Relaxed structures from a DFT study of Cl on N's site in GaAl7N8 (Cm)

They can include metastable forms and reference structures, such as a clean host or a free molecule. Learned potentials proposed many of the starting structures, and made any amorphous part.

A periodic cell (Al28ClGa4N31, charge +2), relaxed in r2SCAN:
64
Lattice="-5.0094 -6.2314 -5.3961 5.0094 -6.2314 5.3961 -5.0098 -6.2314 5.3975" pbc="T T T"
Al -5.029 -7.819 -2.715
Al -2.644 -6.23 -2.153
N -4.386 -9.343 -1.841
Al -2.5 -9.348 -1.802
N -4.461 -6.232 -1.816
Al -2.501 -3.114 -1.801
Ga -5.027 -9.373 -0.023
N -1.905 -9.374 0.004
N -6.956 -9.34 -0.001
Cl -1.905 -6.232 -0.007
N -1.905 -3.088 0.004
Al -7.516 -10.891 0.86
N -4.396 -10.936 0.915
Al -2.508 -10.944 0.89
N 0.615 -10.876 0.916
N -4.436 -7.767 0.931
N 0.649 -7.847 0.938
N 0.649 -4.615 0.939
N 0.615 -1.588 0.917
Al -2.631 -8.084 1.079
Al -2.631 -4.378 1.078
N -6.911 -14.032 2.668
Al -5.003 -14.02 2.689
N -1.902 -14.036 2.683
N -6.911 -10.892 2.666
Al -5.003 -10.904 2.689
N -1.902 -10.889 2.683
Al -0.019 -10.875 2.681
Al -5.032 -7.783 2.737
N -1.903 -7.814 2.734
Al 0.007 -7.79 2.71
Al 0.007 -4.671 2.71
N -1.903 -4.647 2.734
N -4.345 -12.462 3.521
Al -2.44 -12.463 3.542
N -4.424 -15.571 3.597
Al -2.522 -15.547 3.629
N -4.423 -9.354 3.597
Al -2.522 -9.378 3.629
N 0.623 -9.35 3.555
N -4.384 -6.231 3.56
Al -2.5 -6.231 3.604
N 0.58 -6.231 3.591
Al 2.485 -6.231 3.595
Al -5.001 -15.583 5.398
Ga -4.494 -12.462 5.392
N -1.949 -12.463 5.401
Al -0.02 -12.462 5.4
N -1.947 -9.354 5.395
Al -5.001 -9.342 5.398
Ga -0.018 -9.321 5.372
N -1.908 -6.232 5.398
Al -0.002 -6.231 5.393
N 3.06 -6.231 5.382
Al -2.456 -14.056 6.342
Al -2.456 -10.87 6.342
N 0.573 -10.926 6.327
Al -2.507 -7.803 6.257
N 0.613 -7.758 6.311
Al 2.501 -7.749 6.287
N -1.901 -14.018 8.121
N -1.901 -10.906 8.122
Al -0.022 -10.911 8.133
Ga -0.002 -12.464 10.79

A periodic cell (Al28ClGa4N31), relaxed in r2SCAN:
64
Lattice="-5.0094 -6.2314 -5.3961 5.0094 -6.2314 5.3961 -5.0098 -6.2314 5.3975" pbc="T T T"
Al -4.968 -7.792 -2.707
Al -2.58 -6.21 -2.12
N -4.348 -9.347 -1.853
Al -2.466 -9.359 -1.784
N -4.389 -6.212 -1.806
Al -2.466 -3.121 -1.827
Ga -5.06 -9.37 -0.065
N -6.994 -9.338 -0.101
N -1.8 -3.131 -0.117
N -1.92 -9.398 0.035
Al -0.014 -9.357 0.041
Al -5.019 -6.248 -0.01
Cl -1.912 -6.191 0.035
Al -7.529 -10.879 0.805
Al -2.507 -10.986 0.9
N -4.397 -10.918 0.894
N 0.605 -10.889 0.928
N -4.435 -7.786 0.915
N 0.702 -4.617 0.933
N 0.656 -1.6 0.913
N 0.646 -7.843 0.951
Al -2.626 -8.075 1.072
Al -2.709 -4.112 1.225
N -6.891 -10.888 2.606
N -6.905 -14.029 2.683
Al -4.993 -14.033 2.685
Al -4.99 -10.894 2.666
N -1.882 -10.87 2.691
Al 0.004 -10.883 2.7
Al -5.02 -7.786 2.72
N -1.886 -7.83 2.731
Al 0.024 -7.788 2.724
Al 0.04 -4.69 2.7
N -1.778 -13.895 2.764
N -1.806 -4.76 2.752
Al -2.578 -15.52 3.397
N -4.341 -12.451 3.521
Al -2.424 -12.421 3.573
N -4.374 -9.352 3.568
Al -2.49 -9.371 3.633
N 0.645 -9.348 3.564
Al 2.514 -6.269 3.628
N -4.384 -6.237 3.564
Al -2.487 -6.242 3.592
N 0.626 -6.243 3.592
N -4.519 -15.555 3.673
Ga -4.526 -12.458 5.397
N -1.941 -12.46 5.413
Al -4.965 -9.354 5.375
N -1.923 -9.355 5.402
Ga 0.028 -9.32 5.418
N 3.039 -6.315 5.433
Ga 4.982 -6.264 5.407
N -1.921 -6.228 5.384
Al -0.019 -6.195 5.365
Al -2.458 -14.071 6.294
N 0.53 -10.98 6.316
Al -2.473 -7.797 6.263
N 0.526 -7.677 6.294
Al -2.414 -10.88 6.357
Al 2.444 -7.93 6.425
N -1.886 -14.025 8.076
N -1.889 -10.928 8.149
Al 0 -10.892 8.134

A periodic cell (Al28ClGa4N31, charge +1, atomic moments summing to 0.4 μB), relaxed in r2SCAN:
64
Lattice="-5.0094 -6.2314 -5.3961 5.0094 -6.2314 5.3961 -5.0098 -6.2314 5.3975" pbc="T T T"
Al -5.022 -7.817 -2.709
Al -2.615 -6.245 -2.128
N -4.38 -9.346 -1.839
Al -2.487 -9.349 -1.818
N -4.432 -6.243 -1.813
Al -2.492 -3.11 -1.794
N -1.849 -9.367 -0.069
N -1.967 -12.421 0.014
Ga -0.02 -12.449 0.003
Ga -5.02 -9.374 -0.008
N -6.955 -9.342 -0.001
Cl -1.924 -6.284 0.027
N -1.918 -3.082 0.017
Al -0.008 -3.111 0.017
N -4.441 -10.971 0.906
Al -7.507 -10.896 0.866
Al -2.536 -10.856 0.95
N 0.63 -10.872 0.914
N 0.671 -7.847 0.934
N -4.473 -7.747 0.924
N 0.64 -4.621 0.94
N 0.605 -1.583 0.918
Al -2.63 -4.396 1.069
Al -2.697 -8.282 1.187
N -6.907 -14.037 2.635
Al -5.003 -14.029 2.677
N -1.898 -14.045 2.685
N -1.847 -10.961 2.721
N -6.914 -10.897 2.678
Al -5.006 -10.901 2.687
Al 0.006 -10.89 2.685
Al -5.032 -7.792 2.736
Al 0.023 -7.78 2.706
Al 0.01 -4.673 2.713
N -1.899 -4.641 2.731
N -1.849 -7.753 2.756
N -4.351 -12.47 3.52
Al -2.554 -9.383 3.512
N 0.636 -9.35 3.549
N -4.404 -15.574 3.58
Al -2.514 -15.552 3.625
Al -2.439 -12.483 3.557
N -4.475 -9.363 3.632
N -4.39 -6.23 3.562
Al -2.497 -6.225 3.598
N 0.599 -6.222 3.592
Al 2.494 -6.212 3.612
N -1.975 -9.356 5.337
Al -4.986 -15.58 5.385
Ga -4.526 -12.469 5.392
N -1.949 -12.466 5.404
Al -0.018 -12.459 5.393
Ga -0.042 -9.324 5.352
N -1.918 -6.231 5.392
Al -0.013 -6.247 5.381
Al -2.517 -7.81 6.227
Al -2.441 -14.052 6.347
Al -2.464 -10.864 6.312
N 0.569 -10.919 6.316
N 0.606 -7.768 6.3
Al 2.496 -7.733 6.289
N -1.904 -14.009 8.136
N -1.898 -10.907 8.092
Al -0.02 -10.912 8.121

A periodic cell (Al28ClGa4N31, charge +2), relaxed in r2SCAN:
64
Lattice="-5.0094 -6.2314 -5.3961 5.0094 -6.2314 5.3961 -5.0098 -6.2314 5.3975" pbc="T T T"
Al -5.018 -7.782 -2.697
N -4.383 -9.34 -1.872
Al -2.508 -9.345 -1.843
N -4.417 -6.24 -1.767
Al -2.502 -6.227 -1.796
Al -2.476 -3.113 -1.791
Ga -4.96 -9.287 -0.057
N -6.92 -9.32 -0.018
N -1.945 -9.335 -0.008
Al -5.003 -6.242 0.045
N -1.954 -6.227 0.004
Ga -0.009 -6.188 0.008
Al 0.006 -3.154 0.016
N -1.896 -3.113 0.01
Al -6.95 -10.906 0.904
N -4.479 -10.932 0.916
Al -2.541 -10.895 0.905
Cl 0.68 -10.885 0.915
N -4.385 -7.76 0.923
Al -2.514 -7.765 0.923
N 0.613 -7.799 0.917
Al -2.506 -4.667 0.911
N 0.624 -4.645 0.93
N 0.615 -1.605 0.92
N -6.909 -14.005 2.696
Al -5.013 -13.988 2.666
N -1.897 -14.018 2.7
N -6.853 -10.906 2.739
N -1.943 -10.897 2.712
Al -5.012 -7.814 2.667
N -1.896 -7.793 2.701
Al -0.005 -7.79 2.698
N -1.906 -4.666 2.705
Al -0.009 -4.67 2.693
Al -4.953 -10.905 2.766
Al -0.125 -10.899 3.031
N -4.382 -6.245 3.528
Al 2.474 -6.226 3.549
N -4.419 -15.554 3.565
Al -2.504 -15.574 3.587
N -4.381 -12.476 3.576
Al -2.505 -12.49 3.616
N -4.415 -9.33 3.615
Al -2.53 -9.314 3.61
N 0.628 -9.332 3.586
Al -2.473 -6.229 3.59
N 0.594 -6.23 3.565
Al -5.135 -15.297 5.229
Ga -5.158 -6.538 5.206
Al 0.061 -6.279 5.35
N -1.894 -12.46 5.403
N -1.953 -9.345 5.398
Ga -0.008 -9.333 5.438
N -1.847 -6.259 5.378
N 3.003 -6.234 5.385
Al -2.497 -14.014 6.299
Al -2.497 -10.907 6.301
N 0.612 -10.932 6.322
Al -2.492 -7.782 6.297
N 0.624 -7.758 6.316
Al 2.492 -7.816 6.319
N -1.898 -14.021 8.094
N -1.893 -10.906 8.095
Al -0.005 -10.901 8.093

A periodic cell (Al28ClGa4N31), relaxed in r2SCAN:
64
Lattice="-5.0094 -6.2314 -5.3961 5.0094 -6.2314 5.3961 -5.0098 -6.2314 5.3975" pbc="T T T"
Al -5.019 -7.75 -2.741
N -4.381 -9.328 -1.922
Al -2.517 -9.342 -1.861
Al -7.509 -9.348 -1.795
N -4.422 -6.229 -1.758
Al -2.489 -6.219 -1.784
Al -2.483 -3.14 -1.789
N -6.803 -9.295 -0.063
Al -0.16 -9.341 -0.098
Ga -4.875 -9.232 -0.084
Ga -0.286 -12.311 -0.032
N -2.037 -9.301 -0.02
N -1.968 -6.224 0.018
Ga -0.023 -6.216 0.017
N -1.913 -3.132 0.017
Al -0.008 -3.057 0.013
Al -2.437 -10.952 0.853
Al -6.635 -10.904 0.916
N -4.528 -10.91 0.933
N 0.557 -7.841 0.877
Al -2.526 -7.75 0.935
Al -2.527 -4.672 0.913
N 0.59 -4.612 0.902
N 0.57 -1.483 0.882
N -4.391 -7.722 0.955
N -6.929 -13.998 2.702
Al -5.033 -14.018 2.724
N -1.902 -14.022 2.691
N -1.967 -10.892 2.724
Al -5.026 -7.783 2.719
N -1.915 -7.788 2.708
Al -0.032 -7.804 2.677
N -1.93 -4.665 2.701
Al -0.041 -4.659 2.666
N -6.731 -10.932 2.819
Al -4.873 -10.905 2.829
Al -0.118 -10.907 2.939
Al 2.422 -6.265 3.496
N 0.548 -6.229 3.482
N -4.421 -15.583 3.601
N -4.355 -12.503 3.597
Al -2.495 -12.502 3.617
N -4.4 -9.305 3.628
Al -2.531 -9.3 3.621
N 0.585 -9.326 3.645
N -4.398 -6.249 3.568
Al -2.495 -6.22 3.635
Al 0.215 -6.323 5.336
N 2.638 -6.348 5.316
N -1.919 -12.46 5.413
Al -0.016 -12.46 5.448
N -2.002 -9.327 5.419
N -1.753 -6.262 5.372
Ga -0.063 -9.35 5.466
Al -2.518 -14.06 6.273
Al -2.533 -10.897 6.3
N 0.589 -10.939 6.341
Al 2.439 -7.864 6.32
Al -2.527 -7.716 6.287
N 0.573 -7.824 6.384
Cl -3.794 -16.724 6.63
N -1.923 -14.055 8.066
N -1.912 -10.918 8.09
Al -0.008 -10.93 8.13

A periodic cell (Al28ClGa4N31, charge -2), relaxed in r2SCAN:
64
Lattice="-5.0094 -6.2314 -5.3961 5.0094 -6.2314 5.3961 -5.0098 -6.2314 5.3975" pbc="T T T"
Al -5.027 -7.733 -2.749
N -4.402 -9.338 -1.96
Al -2.536 -9.343 -1.883
Al -2.529 -6.183 -1.814
N -4.478 -6.147 -1.847
Al -2.453 -3.153 -1.78
Ga -0.215 -12.366 -0.067
N -2.144 -9.283 -0.079
Ga -4.831 -9.245 -0.097
N -6.765 -9.292 -0.045
Ga -0.028 -6.264 0.023
N -1.984 -6.223 0.013
N -1.904 -3.125 0.044
Al -0.005 -3.075 0.02
Al -0.233 -9.447 0.206
Al -6.524 -10.942 0.906
N -4.554 -10.898 0.946
Al -2.336 -10.932 0.894
Al -2.551 -7.761 0.914
N 0.641 -7.845 0.874
N -4.409 -7.696 0.918
Al -2.534 -4.676 0.928
N 0.587 -4.636 0.886
N 0.609 -1.532 0.882
Cl -8.639 -10.914 0.99
Al -0.244 -10.728 2.621
Al -0.032 -7.913 2.624
N -6.957 -13.992 2.7
N -1.918 -14.045 2.716
Al -5.002 -7.779 2.696
N -1.928 -7.822 2.684
N -1.93 -4.663 2.711
Al -0.044 -4.684 2.654
Al -5.065 -14.091 2.795
N -6.686 -10.918 2.835
Al -4.806 -10.924 2.837
N -2.163 -10.946 2.822
N 0.524 -6.276 3.416
N -4.315 -6.272 3.525
Al 2.396 -6.267 3.513
N -4.393 -12.561 3.617
N 0.653 -9.356 3.642
N -4.419 -9.289 3.64
Al -2.558 -9.317 3.632
Al -2.421 -6.251 3.63
N -4.474 -15.635 3.739
Al -2.538 -15.601 3.657
Al -2.531 -12.54 3.659
Al 0.349 -6.366 5.34
N -1.621 -6.341 5.336
N -1.909 -12.477 5.43
Al -0.015 -12.427 5.378
N -1.988 -9.356 5.417
Ga -0.041 -9.387 5.439
N 2.382 -6.333 5.36
Al -2.48 -14.072 6.293
Al -2.532 -10.922 6.296
Al -2.474 -7.731 6.272
N 0.59 -10.956 6.359
Al 2.403 -7.875 6.36
N 0.547 -7.908 6.456
N -1.891 -14.043 8.098
N -1.917 -10.932 8.088
Al -0.003 -10.941 8.171

A periodic cell (Al28ClGa4N31, charge -2, atomic moments summing to 0.8 μB), relaxed in r2SCAN:
64
Lattice="-5.0094 -6.2314 -5.3961 5.0094 -6.2314 5.3961 -5.0098 -6.2314 5.3975" pbc="T T T"
Al -5.032 -7.697 -2.784
N -4.408 -9.325 -1.966
Al -2.546 -9.335 -1.885
Al -7.522 -9.364 -1.76
N -4.43 -6.199 -1.769
Al -2.503 -6.205 -1.794
Al -2.481 -3.176 -1.796
N -6.744 -9.285 -0.063
N -2.152 -9.26 -0.065
Ga -4.816 -9.226 -0.097
Al -0.228 -9.462 0.03
Ga -0.026 -6.275 0.02
N -1.973 -6.223 0.026
N -1.916 -3.135 0.029
Al -0.006 -3.081 0.017
Ga -0.307 -12.261 0.113
Al -6.532 -10.93 0.906
N -4.536 -10.91 0.931
Al -2.346 -10.925 0.892
N 0.598 -7.889 0.864
Al -2.551 -7.747 0.936
Al -2.538 -4.679 0.933
N 0.586 -4.651 0.885
N 0.635 -1.563 0.87
Cl -8.649 -10.759 1.043
N -4.41 -7.699 0.968
Al -0.229 -10.937 2.638
Al -0.033 -7.902 2.637
Al -5.041 -14.068 2.742
N -6.931 -13.997 2.695
N -1.923 -14.045 2.704
Al -5.022 -7.774 2.74
N -1.922 -7.812 2.703
N -1.931 -4.679 2.715
Al -0.043 -4.682 2.655
N -6.68 -10.934 2.835
Al -4.808 -10.919 2.832
N -2.151 -10.917 2.814
N 0.54 -6.278 3.425
Al 2.413 -6.269 3.493
N -4.383 -12.551 3.606
Al -2.525 -12.535 3.642
N 0.604 -9.416 3.587
N -4.417 -9.297 3.641
Al -2.552 -9.308 3.642
N -4.375 -6.268 3.611
N -4.434 -15.593 3.661
Al -2.472 -6.246 3.655
Al 0.332 -6.351 5.324
N 2.496 -6.33 5.328
N -1.919 -12.482 5.426
Al -0.015 -12.444 5.424
N -1.975 -9.356 5.419
Ga -0.036 -9.404 5.417
N -1.653 -6.316 5.351
Al -2.498 -14.089 6.278
Al -2.532 -10.918 6.292
Al 2.429 -7.867 6.339
Al -2.481 -7.736 6.273
N 0.585 -10.956 6.383
N 0.567 -7.887 6.394
N -1.917 -14.063 8.085
N -1.928 -10.925 8.083
Al -0.016 -10.941 8.207

A periodic cell (Al28ClGa4N31, charge -4), relaxed in r2SCAN:
64
Lattice="-5.0094 -6.2314 -5.3961 5.0094 -6.2314 5.3961 -5.0098 -6.2314 5.3975" pbc="T T T"
Al -5.006 -7.756 -2.773
N -4.374 -9.342 -1.95
Al -2.507 -9.339 -1.864
Al -7.483 -9.363 -1.776
N -4.382 -6.282 -1.82
Al -2.505 -6.219 -1.795
Al -2.38 -3.083 -1.785
Ga -4.884 -9.238 -0.1
N -2.017 -9.363 -0.022
N -6.815 -9.292 -0.037
N -2.078 -6.15 0.019
N -1.86 -3.12 0.036
Al -2.354 -11.032 0.803
N 0.552 -4.718 0.83
Al -6.725 -10.909 0.901
N -4.618 -10.872 0.888
N -4.386 -7.699 0.892
Al -2.517 -7.748 0.88
N 0.572 -1.522 0.865
N 0.77 -7.82 1.009
Al -2.497 -4.649 0.965
Cl 0.992 -10.682 1.095
N -1.882 -10.886 2.632
Al -0.001 -4.683 2.607
N -6.996 -13.993 2.666
N -1.888 -14.049 2.686
Al -4.871 -10.863 2.73
Al -4.92 -7.752 2.683
N -1.853 -7.821 2.669
Al 0.056 -7.789 2.668
N -1.851 -4.656 2.73
Al -5.076 -14.024 2.848
N -6.746 -10.911 2.794
Al -0.098 -10.793 3.281
N -4.22 -12.394 3.389
N 0.822 -9.182 3.545
N 0.518 -6.206 3.466
N -4.331 -15.667 3.627
Al -2.415 -12.462 3.566
Al -2.484 -9.352 3.603
N -4.376 -9.303 3.574
N -4.254 -6.292 3.581
Al 2.404 -6.259 3.56
Al -2.387 -6.24 3.609
Al -5.17 -15.094 5.171
Ga -5.107 -12.686 5.179
Ga 4.805 -6.172 5.329
N -1.908 -12.489 5.403
Al 0.006 -12.296 5.394
Ga -0.158 -9.62 5.395
Al -4.945 -9.34 5.395
Al 0.272 -6.388 5.381
N 2.224 -6.396 5.383
N -1.751 -6.28 5.371
N -2.206 -9.32 5.451
Al -2.419 -14.036 6.327
Al -2.578 -10.946 6.274
Al 2.311 -7.93 6.349
Al -2.538 -7.725 6.279
N 0.431 -8.005 6.423
N 0.694 -11.002 6.55
N -1.777 -13.978 8.116
N -1.911 -10.935 8.098
Al 0.029 -10.97 8.229

A periodic cell (Al28ClGa4N31, charge -3, atomic moments summing to 0.4 μB), relaxed in r2SCAN:
64
Lattice="-5.0094 -6.2314 -5.3961 5.0094 -6.2314 5.3961 -5.0098 -6.2314 5.3975" pbc="T T T"
Al -5.036 -7.683 -2.797
N -4.422 -9.322 -1.973
Al -2.558 -9.325 -1.893
N -4.447 -6.17 -1.792
Al -2.517 -6.187 -1.802
Al -2.464 -3.158 -1.784
Ga -4.817 -9.239 -0.1
N -2.186 -9.246 -0.09
N -6.759 -9.288 -0.046
Ga -0.027 -6.282 0.022
N -1.979 -6.212 0.028
N -1.906 -3.112 0.044
Al 0.004 -3.081 0.022
Ga -0.273 -12.311 0.061
Al -0.25 -9.474 0.135
Al -6.526 -10.939 0.911
N -4.579 -10.893 0.941
Al -2.263 -10.917 0.895
N 0.631 -7.874 0.862
N -4.421 -7.697 0.945
Al -2.564 -7.748 0.924
Al -2.538 -4.665 0.94
N 0.588 -4.657 0.874
N 0.692 -1.613 0.889
Cl -8.633 -10.907 0.997
Al -0.266 -10.838 2.58
Al -0.032 -7.931 2.615
Al -0.04 -4.679 2.646
N -6.933 -13.987 2.699
N -1.931 -14.047 2.719
Al -5.008 -7.767 2.724
N -1.921 -7.824 2.686
N -1.923 -4.665 2.715
Al -5.048 -14.088 2.772
N -6.678 -10.917 2.847
Al -4.788 -10.919 2.828
N -2.208 -10.933 2.84
N 0.518 -6.284 3.393
N -4.305 -6.28 3.543
Al 2.394 -6.251 3.513
N -4.397 -12.563 3.614
N 0.637 -9.398 3.607
N -4.424 -9.286 3.643
Al -2.56 -9.309 3.638
Al -2.43 -6.252 3.636
N -4.449 -15.612 3.705
Al -2.528 -15.598 3.655
Al -2.537 -12.542 3.657
Al 0.348 -6.35 5.329
N -1.617 -6.338 5.334
N 2.339 -6.293 5.348
N -1.912 -12.482 5.431
Al -0.012 -12.432 5.405
N -1.959 -9.368 5.407
Ga -0.022 -9.404 5.421
Al -2.486 -14.081 6.291
Al -2.53 -10.919 6.286
Al -2.447 -7.746 6.269
N 0.588 -10.955 6.386
N 0.553 -7.906 6.428
Al 2.42 -7.835 6.351
N -1.903 -14.04 8.102
N -1.933 -10.917 8.077
Al -0.015 -10.951 8.226

A periodic cell (Al28ClGa4N31, charge -1, atomic moments summing to 0.4 μB), relaxed in r2SCAN:
64
Lattice="-5.0094 -6.2314 -5.3961 5.0094 -6.2314 5.3961 -5.0098 -6.2314 5.3975" pbc="T T T"
Al -5.026 -7.748 -2.741
N -4.39 -9.34 -1.946
Al -2.525 -9.349 -1.875
Al -7.53 -9.37 -1.76
N -4.46 -6.177 -1.821
Al -2.512 -6.204 -1.804
Al -2.47 -3.165 -1.791
N -6.761 -9.294 -0.06
N -2.102 -9.296 -0.055
Ga -4.836 -9.24 -0.091
Ga -0.281 -12.351 -0.009
Ga -0.027 -6.255 0.018
N -1.979 -6.235 0.013
N -1.911 -3.143 0.027
Al -0.011 -3.077 0.016
Al -0.198 -9.416 0.08
Al -6.549 -10.933 0.907
N -4.527 -10.921 0.934
Al -2.375 -10.945 0.882
N 0.606 -7.857 0.878
Al -2.54 -7.762 0.926
N -4.4 -7.704 0.941
Al -2.53 -4.687 0.921
N 0.587 -4.635 0.895
N 0.578 -1.51 0.88
Al -0.036 -7.877 2.646
N -6.946 -14.002 2.698
N -1.913 -14.047 2.704
Al -0.192 -10.827 2.708
Al -5.019 -7.785 2.714
N -1.93 -7.81 2.701
N -1.938 -4.681 2.711
Al -0.047 -4.682 2.662
Al -5.051 -14.069 2.762
N -6.693 -10.935 2.83
Al -4.829 -10.924 2.835
N -2.092 -10.933 2.788
N 0.539 -6.268 3.445
Al 2.409 -6.28 3.489
N -4.376 -12.547 3.608
Al -2.517 -12.534 3.643
N 0.619 -9.364 3.624
N -4.411 -9.302 3.636
Al -2.548 -9.318 3.631
N -4.39 -6.26 3.588
Al -2.471 -6.245 3.649
N -4.457 -15.62 3.689
Al 0.311 -6.359 5.333
N 2.542 -6.358 5.328
N -1.916 -12.478 5.424
Al -0.017 -12.443 5.401
Ga -0.048 -9.384 5.438
N -1.995 -9.349 5.421
N -1.674 -6.314 5.355
Al -2.494 -14.08 6.28
Al -2.532 -10.919 6.298
Al 2.424 -7.891 6.342
Al -2.499 -7.728 6.278
N 0.59 -10.955 6.354
N 0.566 -7.88 6.418
Cl -3.667 -16.986 6.461
N -1.908 -14.064 8.08
N -1.915 -10.935 8.09
Al -0.008 -10.937 8.151

A periodic cell (Al28ClGa4N31, charge +1, atomic moments summing to 0.6 μB), relaxed in r2SCAN:
64
Lattice="-5.0094 -6.2314 -5.3961 5.0094 -6.2314 5.3961 -5.0098 -6.2314 5.3975" pbc="T T T"
Al -5.003 -7.78 -2.681
Al -7.509 -9.341 -1.815
N -4.379 -9.339 -1.841
Al -2.506 -9.339 -1.83
Al -2.503 -6.229 -1.784
Al -2.477 -3.106 -1.791
N -4.415 -6.238 -1.741
N -2.07 -12.435 0
N -6.932 -9.32 -0.021
Ga -4.969 -9.279 -0.03
N -1.947 -9.323 0.002
N -1.958 -6.23 0.014
Ga -0.012 -6.172 0.007
N -1.931 -3.138 0.017
Al -5.013 -6.241 0.066
Al -6.972 -10.909 0.902
N -4.488 -10.925 0.921
Al -2.544 -10.885 0.912
Cl 0.656 -10.946 0.878
Al -2.528 -7.762 0.939
N 0.602 -7.793 0.904
Al -2.516 -4.674 0.922
N 0.614 -4.612 0.909
N -4.404 -7.757 0.963
N 0.679 -1.608 0.998
N -6.888 -14.001 2.718
Al -5.003 -13.987 2.669
N -1.89 -14.015 2.698
N -6.863 -10.91 2.741
N -1.921 -10.899 2.71
N -1.883 -7.792 2.704
Al 0.002 -7.786 2.689
N -1.884 -4.652 2.702
Al 0.003 -4.65 2.682
Al -4.957 -10.914 2.757
Al -5.029 -7.801 2.75
Al -0.099 -10.906 2.998
N -4.32 -6.181 3.49
N 0.59 -6.222 3.549
N -4.414 -15.542 3.568
N -4.375 -12.476 3.573
Al -2.497 -12.481 3.609
N -4.374 -9.378 3.587
Al -2.511 -9.321 3.609
N 0.628 -9.332 3.573
Al -2.455 -6.215 3.593
Al 2.472 -6.225 3.554
Ga -5.246 -6.786 5.067
Al -5.128 -15.324 5.243
Al 0.084 -6.269 5.348
N -1.904 -12.453 5.401
Al -5.018 -9.311 5.381
N -1.94 -9.34 5.399
Ga -0.002 -9.337 5.427
N -1.822 -6.26 5.38
Al -2.511 -14.012 6.285
Al -2.507 -10.893 6.298
N 0.603 -10.926 6.321
Al -2.472 -7.775 6.312
N 0.621 -7.762 6.315
Al 2.493 -7.809 6.308
N -1.937 -14.022 8.064
N -1.896 -10.897 8.096
Al 0.001 -10.889 8.094

A periodic cell (Al28ClGa4N31, charge +2), relaxed in r2SCAN:
64
Lattice="-5.0094 -6.2314 -5.3961 5.0094 -6.2314 5.3961 -5.0098 -6.2314 5.3975" pbc="T T T"
Al -5.001 -7.791 -2.695
Al -7.528 -9.386 -1.821
N -4.379 -9.345 -1.843
Al -2.488 -9.331 -1.847
N -4.368 -6.26 -1.782
Al -2.461 -6.281 -1.76
Al -2.439 -3.065 -1.756
N -6.969 -9.33 -0.023
Ga -5.038 -9.31 -0.026
N -1.905 -9.33 -0.031
Al -4.996 -6.229 0.008
N -1.956 -6.233 0.025
Ga -0.028 -6.226 0.037
N -1.903 -3.111 0.031
Al -0.02 -3.116 0.041
Al -2.644 -10.895 0.561
Al -7.463 -10.907 0.839
N -4.45 -10.933 0.91
N 0.662 -10.874 0.878
N -4.399 -7.76 0.92
Al -2.515 -7.791 0.907
N 0.605 -7.826 0.923
Al -2.516 -4.668 0.908
N 0.615 -4.642 0.921
N 0.608 -1.577 0.922
N -6.896 -14.014 2.698
Al -5.02 -14.042 2.682
N -1.9 -14.048 2.701
N -6.989 -10.907 2.703
Al -5.047 -10.906 2.702
Cl -1.833 -10.899 2.701
Al 0.564 -10.903 2.701
Al -5.025 -7.76 2.683
N -1.901 -7.768 2.703
Al 0.007 -7.787 2.704
N -1.89 -4.667 2.688
Al 0.006 -4.668 2.698
Al 2.492 -6.245 3.547
N -4.417 -15.579 3.588
N -4.43 -12.468 3.564
N -4.468 -9.337 3.605
N 0.674 -9.309 3.581
N -4.382 -6.229 3.552
Al -2.491 -6.188 3.58
N 0.594 -6.227 3.59
Al -2.625 -12.753 3.768
Al -2.654 -9.052 3.764
Al -4.996 -15.578 5.387
N -1.906 -12.484 5.429
N -1.962 -9.326 5.428
Ga 0.001 -9.346 5.399
Al -0.016 -6.26 5.377
Ga -5.008 -6.229 5.384
N -1.903 -6.244 5.379
N 3.05 -6.244 5.359
Al -2.514 -14.045 6.336
Al -2.512 -10.907 6.307
N 0.6 -10.932 6.313
Al -2.511 -7.756 6.335
N 0.61 -7.755 6.315
Al 2.493 -7.789 6.3
N -1.89 -14.017 8.094
N -1.904 -10.908 8.094
Al -0.006 -10.906 8.092

A periodic cell (Al28ClGa4N31), relaxed in r2SCAN:
64
Lattice="-5.0094 -6.2314 -5.3961 5.0094 -6.2314 5.3961 -5.0098 -6.2314 5.3975" pbc="T T T"
Al -4.999 -7.741 -2.677
N -4.402 -9.334 -1.868
Al -2.511 -9.359 -1.817
N -4.224 -6.304 -1.746
Al -2.344 -6.334 -1.744
Al -2.306 -3.007 -1.736
Ga -5.049 -9.273 -0.058
N -2.007 -12.403 0.017
Ga -0.014 -12.407 0.007
N -1.931 -9.364 0.001
N -6.965 -9.276 -0.042
Al -4.993 -6.219 -0.03
N -1.953 -6.236 0.073
Ga -0.035 -6.235 0.074
N -1.92 -3.09 0.095
Al -0.049 -3.074 0.087
Al -7.333 -10.905 0.781
N -4.624 -10.934 0.804
Al -2.727 -10.853 0.886
Al -2.525 -7.815 0.928
N 0.593 -7.838 0.93
N -4.415 -7.743 0.928
Al -2.539 -4.661 0.924
N 0.601 -4.626 0.927
N 0.588 -1.54 0.94
N -6.905 -14.076 2.658
Al -5.042 -14.067 2.67
N -1.929 -13.969 2.719
Cl -1.21 -10.954 2.682
N -7.023 -10.906 2.704
Al -4.819 -10.871 2.697
Al 0.939 -10.906 2.691
N -1.931 -7.841 2.716
Al 0.001 -7.833 2.712
Al -5.065 -7.701 2.686
N -1.922 -4.666 2.713
Al -0.024 -4.666 2.702
N -4.433 -15.581 3.582
Al -2.536 -15.559 3.574
N -4.557 -12.527 3.602
Al -2.673 -12.49 3.636
Al -2.765 -9.341 3.563
N 0.808 -9.271 3.597
N -4.407 -6.196 3.552
Al -2.517 -6.247 3.576
N 0.566 -6.234 3.562
Al 2.462 -6.194 3.587
N -4.677 -9.228 3.669
N -2.005 -9.357 5.323
Ga -0.019 -9.347 5.337
N -1.911 -6.292 5.35
Al -0.043 -6.283 5.337
Al -4.996 -15.601 5.397
N -1.927 -12.446 5.366
N -4.206 -17.091 6.213
Al -2.531 -13.996 6.296
Al -2.519 -10.895 6.279
N 0.577 -10.923 6.302
Al -2.532 -7.8 6.275
N 0.587 -7.757 6.305
Al 2.474 -7.75 6.321
N -1.915 -13.933 8.067
N -1.919 -10.897 8.077
Al -0.022 -10.892 8.083
